Relaxed structures: Ge/In0.25Ga0.75P on GaAs(110)

Each layer is strained to the substrate's lattice, and an alloy is one quasirandom cell.

A superlattice of the two layers (Ga24Ge64In8P32), relaxed in r2SCAN:
128
Lattice="7.9917 0 0 0 11.302 0 0 0 31.5339" pbc="T T T"
Ge 1.998 4.272 0.945
Ge 5.994 9.945 0.929
Ge 0 0.071 0.986
Ge 3.994 0.072 0.96
Ge 5.991 4.279 0.958
Ge 0 5.708 0.964
Ge 3.993 5.71 0.97
Ge 1.996 9.942 0.962
Ge 3.996 1.532 2.949
Ge 0.001 7.179 2.946
Ge 3.994 7.179 2.95
Ge 7.991 1.534 2.96
Ge 1.998 2.951 2.993
Ge 5.993 2.953 3
Ge 1.999 8.601 2.995
Ge 5.992 8.601 2.971
Ge 0 0.111 4.956
Ge 3.997 0.11 4.954
Ge 1.999 4.352 4.991
Ge 5.994 4.352 4.994
Ge 0 5.766 4.956
Ge 3.997 5.765 4.956
Ge 1.998 10 4.993
Ge 5.995 9.996 4.982
Ge 0 1.528 6.953
Ge 3.999 1.525 6.961
Ge 2 2.941 6.986
Ge 5.995 2.942 6.986
Ge 0.002 7.176 6.963
Ge 3.997 7.176 6.959
Ge 2 8.589 6.986
Ge 5.995 8.589 6.986
Ge 0.001 0.114 8.945
Ge 3.999 0.114 8.966
Ge 2.001 4.354 8.986
Ge 5.995 4.355 8.982
Ge 0.002 5.77 8.97
Ge 3.999 5.772 8.963
Ge 1.999 10.006 8.977
Ge 5.998 10.002 8.989
Ge 0.002 1.519 10.939
Ge 4 1.524 10.969
Ge 1.999 2.933 10.981
Ge 6 2.936 10.974
Ge 0.005 7.182 10.974
Ge 3.998 7.198 10.954
Ge 1.997 8.605 10.981
Ge 6.001 8.604 11.007
Ge 3.997 5.777 12.935
Ge 0.005 0.141 12.952
Ge 3.997 0.139 12.989
Ge 2.011 4.358 12.973
Ge 5.989 4.372 12.954
Ge 0.007 5.774 12.977
Ge 2.002 10.019 12.982
Ge 5.996 10.022 13.022
Ge 7.988 1.555 14.937
Ge 5.975 2.931 14.928
Ge 2.02 8.514 14.922
Ge 2.024 2.926 14.966
Ge 0.004 7.12 15.021
Ge 3.998 7.084 14.986
Ge 5.977 8.51 14.976
Ge 4.011 1.463 15.052
P 5.995 4.245 16.877
P 1.999 4.273 16.907
Ga 4.014 5.608 16.938
Ga 7.975 5.61 16.945
P 2.093 9.8 16.868
Ga 4.022 11.18 16.946
In 7.967 11.194 16.916
P 5.904 9.706 17.004
In 2.017 2.708 18.924
In 5.974 2.708 18.918
In 2.009 8.319 18.926
P 3.996 1.129 18.95
P 0 1.214 19.043
P 4.085 6.858 18.964
P 7.896 6.882 18.957
Ga 5.974 8.307 18.955
P 2.007 4.244 20.941
Ga 4.009 5.554 20.931
Ga 7.973 5.561 20.932
P 5.992 9.763 20.886
Ga 4.006 11.155 20.937
Ga 7.977 11.166 20.949
P 5.98 4.218 20.953
P 1.993 9.844 20.961
P 7.981 1.421 22.748
P 4.009 1.339 22.817
Ga 5.981 2.739 22.785
Ga 2.009 2.751 22.785
P 3.993 6.987 22.805
P 7.991 7.01 22.818
Ga 2.012 8.343 22.785
Ga 5.977 8.333 22.789
P 5.991 4.2 24.642
P 2.092 9.763 24.645
P 1.996 4.225 24.654
Ga 4.009 5.554 24.707
Ga 7.973 5.558 24.704
P 5.897 9.678 24.73
Ga 4.01 11.147 24.7
In 7.971 11.151 24.733
P 3.995 1.138 26.685
In 2.019 2.726 26.7
In 5.969 2.727 26.706
P 4.086 6.847 26.715
P 7.894 6.88 26.691
In 2.011 8.315 26.707
Ga 5.97 8.312 26.687
P 7.989 1.23 26.832
P 5.99 9.751 28.606
P 2 4.247 28.721
P 5.986 4.214 28.75
Ga 4.011 5.553 28.705
Ga 7.97 5.557 28.677
P 1.995 9.838 28.729
Ga 4.008 11.137 28.663
Ga 7.973 11.138 28.718
P 4.002 1.371 30.51
P 7.983 1.368 30.549
P 7.99 7.044 30.543
Ga 1.995 2.747 30.564
Ga 5.993 2.742 30.596
P 3.994 7.051 30.556
Ga 1.995 8.406 30.604
Ga 5.993 8.405 30.557
